Relaxed structures: amorphous Hf92Zr8 oxynitride with 33% N

A learned potential made each cell by melting and quenching, and DFT then relaxed it at 0 K.

A cell of the glass, with its volume free (Hf35N22O43Zr3), relaxed in r2SCAN+rVV10:
103
Lattice="10.903 0 0 0 10.903 0 0 0 10.903" pbc="T T T"
Zr 7.449 5.429 0.22
Hf 0.988 7.832 0.365
O 8.152 1.626 0.495
N 5.562 4.611 0.515
O 2.308 9.498 0.883
Hf 10.197 1.59 1.048
O 6.957 7.4 0.994
O 5.586 10.125 1.119
N 5.221 2.015 1.237
Hf 8.782 8.311 1.206
Hf 0.335 4.815 1.256
O 1.236 1.068 1.351
O 2.19 4.096 1.575
O 9.355 5.919 1.577
N 4.248 7.133 1.71
Hf 6.817 0.815 1.921
O 10.668 8.683 1.919
Zr 2.978 2.048 2.031
Hf 3.971 9.353 1.989
N 1.302 6.539 2.099
O 8.163 9.988 2.208
O 10.28 3.348 2.338
Hf 5.714 3.679 2.434
N 6.898 5.309 2.837
O 9.847 0.851 2.915
Zr 3.063 5.693 2.931
O 3.797 0.257 3.047
Hf 6.053 7.137 3.057
O 7.146 2.476 3.261
N 3.932 3.65 3.392
Hf 8.772 5.614 3.493
Hf 0.446 7.719 3.565
O 1.671 2.054 3.67
N 8.031 7.633 3.809
O 4.844 8.98 3.828
O 6.77 0.113 3.88
Hf 8.857 10.319 4.046
Hf 10.616 2.337 4.068
O 4.479 6.493 4.326
O 1.664 4.998 4.626
O 2.063 8.115 4.652
O 10.524 9.297 4.661
N 9.383 3.974 4.782
Hf 5.046 10.897 4.847
N 10.274 6.559 4.857
Hf 2.69 3.265 5.018
O 9.302 1.226 5.345
Hf 7.767 2.74 5.256
Hf 3.982 8.119 5.634
O 3.738 1.458 5.816
O 0.662 2.835 5.901
Hf 8.781 7.66 5.901
O 8.261 9.633 5.852
Hf 10.893 4.876 5.974
O 6.352 1.294 6.132
N 6.658 4.022 6.255
Hf 0.919 8.958 6.33
N 5.505 9.504 6.343
N 3.691 4.144 6.523
O 0.711 0.073 6.622
O 7.219 6.627 6.597
N 2.84 9.571 6.754
Hf 5.127 2.823 6.988
Hf 7.147 10.532 7.222
Hf 10.448 1.563 7.308
O 9.457 5.814 7.32
N 4.157 7.132 7.43
Hf 2.687 0.636 7.507
N 1.496 7.255 7.54
O 10.068 8.45 7.469
O 8.85 3.013 7.575
Hf 2.893 5.494 7.733
Hf 7.652 4.799 7.867
N 0.918 4.638 7.964
Hf 6.107 7.542 7.967
N 8.957 0.516 8.284
O 4 1.988 8.448
N 7.466 8.979 8.504
Hf 10.836 6.546 8.631
N 1.167 1.586 8.692
Hf 2.974 8.566 8.663
O 6.278 3.153 8.768
O 6.414 0.581 9.184
Hf 9.608 9.567 9.247
O 3.248 10.543 9.224
Hf 7.953 2.044 9.342
N 6.532 6.052 9.312
O 1.018 9.272 9.442
Hf 1.553 3.453 9.561
N 3.477 4.638 9.576
O 4.939 8.323 9.687
O 8.378 4.116 9.893
Hf 6.346 9.738 10.126
Hf 4.679 2.976 10.213
O 2.683 7.233 10.204
N 9.937 7.763 10.343
Hf 1.63 0.191 10.436
O 0.625 5.734 10.424
O 10.476 0.123 10.576
Hf 4.517 6.301 10.582
O 2.882 2.092 10.778
O 0 3.162 10.799
O 8.2 9.749 10.775

A cell of the glass, with its volume free (Hf35N22O43Zr3), relaxed in r2SCAN+rVV10:
103
Lattice="10.8994 0 0 0 10.8994 0 0 0 10.8994" pbc="T T T"
Hf 6.255 10.118 0.063
O 9.895 3.034 0.177
O 9.872 5.576 0.333
O 1.778 2.577 0.523
Hf 2.966 0.907 0.615
N 7.258 5.882 0.606
Hf 3.599 8.246 0.557
N 7.301 2.807 0.734
N 10.297 0.501 0.875
O 5.069 0.976 1.023
N 7.692 0.157 1.133
O 4.783 6.632 1.243
O 8.307 8.273 1.378
O 0.134 9.048 1.417
Hf 8.547 4.313 1.477
O 3.019 9.945 1.514
O 5.5 8.929 1.566
Hf 0.845 5.344 1.655
N 2.221 7.18 1.699
Hf 0.302 2.084 1.844
Hf 9.224 10.033 2.09
Hf 6.647 7.118 2.194
O 10.463 3.902 2.364
Hf 6.773 1.494 2.453
N 2.36 1.292 2.688
N 2.508 4.493 2.666
Hf 3.529 6.17 2.978
N 10.764 6.474 2.992
O 5.382 3.009 3.13
Hf 0.949 8.159 3.094
O 7.97 5.416 3.213
Zr 3.915 10.398 3.336
O 7.972 2.839 3.464
Hf 3.352 2.912 3.525
O 9.914 8.913 3.636
N 5.483 6.101 3.718
O 5.79 0.245 3.752
O 8.504 0.16 3.77
O 10.737 1.605 3.758
O 7.544 7.919 4.178
Hf 6.489 4.246 4.347
Zr 9.324 6.742 4.312
O 2.384 7.05 4.404
O 1.921 9.716 4.398
N 4.523 8.916 4.67
Hf 1.369 0.813 4.88
O 3.673 0.823 4.948
Hf 9.04 1.837 5.058
O 2.093 2.783 5.091
Hf 5.884 7.482 5.293
Hf 9.241 9.727 5.382
O 4.629 3.77 5.525
O 10.682 7.829 5.518
Zr 5.541 10.584 5.838
N 10.541 0.162 5.919
Hf 2.724 8.335 5.891
O 7.538 3.229 5.987
O 6.452 5.53 6.041
O 9.095 5.869 6.22
N 7.729 0.401 6.389
O 10.223 2.671 6.403
Hf 3.42 2.391 6.579
O 4.218 6.981 6.662
N 6.431 8.935 6.863
N 1.97 0.941 7.122
N 4.958 1.113 7.242
O 9.143 8.826 7.241
Hf 4.783 5.088 7.266
O 3.832 9.465 7.271
Hf 10.303 7.149 7.389
O 1.545 7.783 7.487
Hf 6.823 1.963 7.57
Hf 7.732 4.915 7.601
Hf 0.03 1.401 7.713
O 3.156 4.021 7.843
O 0.459 5.604 8.221
Hf 7.894 10.013 8.193
Hf 5.293 8.182 8.399
Hf 3.274 0.08 8.52
N 6.029 3.679 8.454
N 6.088 6.25 8.497
O 8.76 3.309 8.599
O 8.895 5.989 8.819
O 0.726 2.915 8.913
O 9.757 0.165 9.047
N 6.982 0.817 9.375
Hf 1.584 6.965 9.361
Hf 10.296 4.36 9.473
N 10.479 7.97 9.588
N 3.757 1.726 9.693
O 3.794 6.972 9.691
N 7.118 8.709 9.661
Hf 2.618 3.51 9.816
O 1.753 0.176 9.943
O 4.488 9.671 9.873
Hf 5.598 2.542 10.324
O 1.997 8.688 10.265
Hf 5.466 5.68 10.431
O 1.457 5.181 10.496
Hf 8.681 7.241 10.495
Hf 0.27 9.776 10.454
Hf 8.693 1.425 10.64
N 4.362 4.083 10.784

A cell of the glass, with its volume free (Hf35N22O43Zr3), relaxed in r2SCAN+rVV10:
103
Lattice="10.8488 0 0 0 10.8488 0 0 0 10.8488" pbc="T T T"
O 9.726 7.353 0.07
N 4.569 5.81 0.169
Hf 8.882 5.527 0.49
O 7.008 6.429 0.513
Hf 9.298 9.321 0.576
Hf 3.878 2.117 0.848
O 10.692 2.721 0.827
Hf 1.271 4.418 0.921
Hf 6.004 4.509 0.897
Hf 3.019 7.096 0.866
O 4.512 8.598 1.031
O 2.489 0.442 1.124
N 5.209 0.424 1.214
O 0.089 10.282 1.413
O 7.857 1.88 1.581
Hf 6.468 8.062 1.768
O 10.362 5.036 1.962
N 7.962 9.388 2.041
O 7.826 4.673 2.055
Zr 0.96 1.492 2.176
O 5.026 3.069 2.24
N 2.342 2.953 2.38
N 2.126 5.771 2.406
O 2.456 8.59 2.41
Hf 3.916 10.039 2.45
Zr 8.939 3.166 2.827
Hf 6.386 1.289 2.912
O 5.495 5.393 2.86
O 10.233 7.87 2.859
O 7.609 7.113 3.237
O 5.335 8.864 3.299
Hf 0.857 9.213 3.339
Zr 3.68 4.489 3.377
Hf 0.311 6.14 3.556
O 10.361 1.972 3.669
N 1.619 0.26 3.892
N 4.603 0.524 3.892
Hf 8.475 8.892 3.964
N 7.321 2.932 4.107
Hf 7.203 5.359 4.054
N 7.384 0.095 4.266
O 9.31 4.957 4.295
O 10.171 9.788 4.794
Hf 3.115 1.379 4.915
N 1.194 7.856 4.871
O 4.145 5.934 4.963
Hf 5.676 9.922 5.114
N 3.628 3.4 5.209
Hf 10.773 0.812 5.3
O 7.052 8.495 5.328
N 0.874 5.221 5.401
O 9.373 7.366 5.628
O 4.028 8.692 5.837
Hf 7.388 1.629 5.852
Hf 2.777 7.083 5.863
O 1.357 2.037 6.036
N 7.085 5.618 6.137
Hf 9.824 5.465 6.261
O 9.218 1.15 6.541
Hf 2.011 3.985 6.504
Hf 5.112 4.75 6.514
N 5.969 0.385 6.62
Hf 0.042 8.575 6.592
O 3.341 0.455 6.727
N 6.321 3.046 7.141
Hf 7.608 7.69 7.059
O 0.544 10.592 7.056
O 3.08 5.492 7.347
O 9.002 9.187 7.441
O 2.047 8.243 7.511
O 9.325 4.2 7.707
O 10.712 6.791 7.708
O 5.889 8.331 7.791
Hf 3.763 9.297 7.771
Hf 1.881 1.356 8.046
Hf 5.074 1.592 7.97
O 3.402 2.893 7.997
O 0.933 3.325 8.147
Hf 7.394 4.446 8.344
N 5.399 5.318 8.445
Hf 9.59 0.041 8.503
O 7.774 6.505 8.755
O 8.702 1.936 8.912
N 6.136 0.558 9.318
N 3.156 10.827 9.257
N 0.397 1.054 9.443
Hf 10.288 3.064 9.453
Hf 3.63 4.608 9.501
O 4.163 8.27 9.461
O 10.665 9.285 9.479
Hf 0.463 7.05 9.646
Hf 5.853 7.037 9.587
O 10.536 5.006 10.178
N 7.864 3.951 10.344
N 2.036 5.831 10.322
O 8.617 10.81 10.334
Hf 7.323 1.757 10.426
N 5.215 3.041 10.381
Hf 5.138 10.06 10.366
Hf 1.43 10.315 10.436
O 2.481 3.194 10.578
O 6.694 8.761 10.574
O 1.715 8.335 10.718
